Relaxed structures: Im-3m Li(110) on Pm-3m ScAl3(110)

8 cells of Li(110) on 3 of ScAl3(110), with [001] along [1-11]; the film is strained by +1.7% and +1.7% in the plane and −1.3% along its normal. The learned potential PET-MAD placed the film on the substrate, for up to three pairs of terminations. DFT then relaxed up to 6 Å on each side of the interface, with the rest of the substrate held and the rest of the film rigid, and the same atoms of each slab alone.

The interface (Al36Li40Sc12), relaxed in r2SCAN+rVV10:
88
Lattice="4.0794 5.7692 0 -8.1589 5.7692 0 0 0 34.56" pbc="T T F"
Sc -0.003 0.005 6.627
Sc -4.082 5.774 6.627
Sc -0.003 5.774 6.627
Al -4.079 2.89 6.661
Al 0 2.89 6.661
Al -4.079 8.659 6.661
Al -2.04 1.46 8.036
Al -2.039 4.316 8.034
Al 2.04 4.316 8.034
Al -6.119 7.229 8.036
Al -2.04 7.229 8.036
Al -2.039 10.085 8.034
Al -0.001 0.001 9.523
Al -4.08 5.77 9.523
Al -0.001 5.77 9.523
Sc -4.08 2.886 9.593
Sc -0.001 2.886 9.593
Sc -4.08 8.655 9.593
Al -6.118 4.336 10.972
Al -2.039 4.336 10.972
Al 2.041 4.336 10.972
Al -6.119 7.205 10.974
Al -2.039 7.205 10.974
Al 2.04 7.205 10.974
Sc 0.001 0 12.439
Al -4.069 2.888 12.438
Al -0.005 2.883 12.449
Sc -4.081 5.77 12.44
Sc 0.001 5.771 12.437
Al -4.083 8.655 12.425
Al -2.039 1.451 13.877
Al -6.119 4.336 13.888
Al -2.033 4.319 13.873
Al 2.034 4.328 13.888
Al -6.125 7.207 13.887
Al -2.036 7.208 13.886
Sc -4.085 2.897 15.314
Al -4.075 5.775 15.339
Sc -4.08 8.65 15.254
Al -4.077 11.532 15.346
Sc 0.005 2.877 15.359
Al -0.006 5.772 15.355
Al -2.026 4.378 16.73
Al 1.982 7.173 16.723
Al 2.083 4.365 16.752
Al -6.059 7.145 16.802
Al -2.054 7.197 16.779
Al -2.089 10.127 16.818
Li -3.914 5.682 18.041
Li -0.187 0.153 18.059
Li 0.034 5.71 18.183
Li -4.059 8.655 18.394
Li -0.516 8.718 18.514
Li 0.878 2.818 18.665
Li -1.858 2.896 18.97
Li -6.119 5.753 19.291
Li -2.117 6.736 20.163
Li 2.326 4.728 20.368
Li -0.004 1.334 21.043
Li -3.861 4.425 20.983
Li 0.825 7.259 21.028
Li -5.112 7.536 21.002
Li -2.775 9.627 20.978
Li -0.632 4.255 21.1
Li -1.898 2.845 23.404
Li 1.161 2.845 23.404
Li -5.977 5.73 23.404
Li -2.918 5.73 23.404
Li 0.142 5.73 23.404
Li 3.201 5.73 23.404
Li -3.938 8.614 23.404
Li -0.878 8.614 23.404
Li 0.146 1.405 25.799
Li -3.933 4.29 25.799
Li -0.873 4.29 25.799
Li 2.186 4.29 25.799
Li -4.953 7.174 25.799
Li -1.893 7.174 25.799
Li 1.166 7.174 25.799
Li -2.913 10.059 25.799
Li -1.906 2.86 28.141
Li 1.153 2.86 28.141
Li -5.986 5.745 28.141
Li -2.926 5.745 28.141
Li 0.134 5.745 28.141
Li 3.193 5.745 28.141
Li -3.946 8.629 28.141
Li -0.886 8.629 28.141

The strained slab of Im-3m Li(110) alone (Li40), relaxed in r2SCAN+rVV10:
40
Lattice="4.0794 5.7692 0 -8.1589 5.7692 0 0 0 23.04" pbc="T T F"
Li -1.987 2.908 6.805
Li 1.089 2.896 6.776
Li -6.053 5.774 6.806
Li -2.997 5.8 6.794
Li 0.061 5.778 6.813
Li 3.121 5.793 6.801
Li -4.02 8.686 6.813
Li -0.962 8.66 6.801
Li 0.143 1.413 9.135
Li -3.95 4.291 9.138
Li 2.168 4.287 9.132
Li -4.963 7.174 9.14
Li -1.905 7.176 9.144
Li 1.158 7.18 9.148
Li -2.925 10.063 9.149
Li -0.889 4.283 9.15
Li -1.891 2.832 11.526
Li 1.169 2.832 11.526
Li -5.97 5.716 11.526
Li -2.91 5.716 11.526
Li 0.149 5.716 11.526
Li 3.209 5.716 11.526
Li -3.93 8.601 11.526
Li -0.871 8.601 11.526
Li 0.154 1.391 13.921
Li -3.925 4.276 13.921
Li -0.866 4.276 13.921
Li 2.194 4.276 13.921
Li -4.945 7.161 13.921
Li -1.886 7.161 13.921
Li 1.174 7.161 13.921
Li -2.905 10.045 13.921
Li -1.898 2.846 16.264
Li 1.161 2.846 16.264
Li -5.978 5.731 16.264
Li -2.918 5.731 16.264
Li 0.141 5.731 16.264
Li 3.201 5.731 16.264
Li -3.938 8.616 16.264
Li -0.879 8.616 16.264

The interface (Al36Li40Sc12), relaxed in r2SCAN+rVV10:
88
Lattice="4.0794 5.7692 0 -8.1589 5.7692 0 0 0 34.56" pbc="T T F"
Al -6.12 4.391 6.628
Al -2.041 4.391 6.628
Al 2.039 4.391 6.628
Al -6.119 7.144 6.628
Al -2.039 7.144 6.628
Al 2.04 7.144 6.628
Al -4.084 5.769 7.821
Al -0.005 5.769 7.821
Al 4.075 5.769 7.821
Sc -0.002 2.884 8.051
Sc -4.081 8.653 8.051
Sc -0.002 8.653 8.051
Al -6.119 4.341 9.44
Al -2.04 4.341 9.44
Al 2.04 4.341 9.44
Al -6.12 7.198 9.44
Al -2.041 7.198 9.44
Al 2.039 7.198 9.44
Sc -0.002 0.001 10.892
Al -0.001 2.884 10.905
Sc -4.081 5.77 10.892
Sc -0.002 5.77 10.892
Al -4.081 8.653 10.905
Al -0.001 8.653 10.905
Al -6.124 4.335 12.361
Al -2.04 4.332 12.361
Al 2.032 4.336 12.365
Al -6.122 7.206 12.362
Al -2.038 7.203 12.361
Al 2.045 7.202 12.366
Al -0.003 0.003 13.82
Sc -4.071 2.88 13.763
Sc 0 2.884 13.777
Al -4.08 5.769 13.79
Al 0.001 5.765 13.819
Sc -4.09 8.657 13.764
Al -2.041 1.457 15.32
Al -2.023 4.293 15.297
Al 2.04 4.309 15.323
Al -6.137 7.241 15.298
Al -2.055 7.238 15.275
Al -2.026 10.067 15.277
Sc -4.078 5.768 16.619
Al 0.002 8.649 16.647
Al -4.081 8.655 16.649
Al 0 2.882 16.732
Sc -8.125 5.75 16.692
Sc -0.036 5.784 16.688
Li -1.942 1.479 18.237
Li -5.953 4.265 18.206
Li -2.199 7.268 18.202
Li -2.099 4.227 18.27
Li 1.928 4.287 18.252
Li -6.053 7.304 18.268
Li -0.055 8.306 19.296
Li -4.02 8.989 19.3
Li -0.001 2.851 19.798
Li -4.052 5.769 20.365
Li -0.85 5.73 20.583
Li -7.215 5.769 20.61
Li 2.088 5.775 20.76
Li -2.572 2.916 21.308
Li -5.591 8.62 21.308
Li -2.032 8.631 21.255
Li -0.996 1.428 23.485
Li -5.075 4.313 23.485
Li -2.016 4.313 23.485
Li 1.044 4.313 23.485
Li -6.095 7.197 23.485
Li -3.035 7.197 23.485
Li 0.024 7.197 23.485
Li -4.055 10.082 23.485
Li -3.031 2.872 25.88
Li 0.029 2.872 25.88
Li -7.11 5.757 25.88
Li -4.05 5.757 25.88
Li -0.991 5.757 25.88
Li 2.069 5.757 25.88
Li -5.07 8.642 25.88
Li -2.011 8.642 25.88
Li -1.004 1.443 28.223
Li -5.083 4.327 28.223
Li -2.024 4.327 28.223
Li 1.036 4.327 28.223
Li -6.103 7.212 28.223
Li -3.044 7.212 28.223
Li 0.016 7.212 28.223
Li -4.063 10.097 28.223
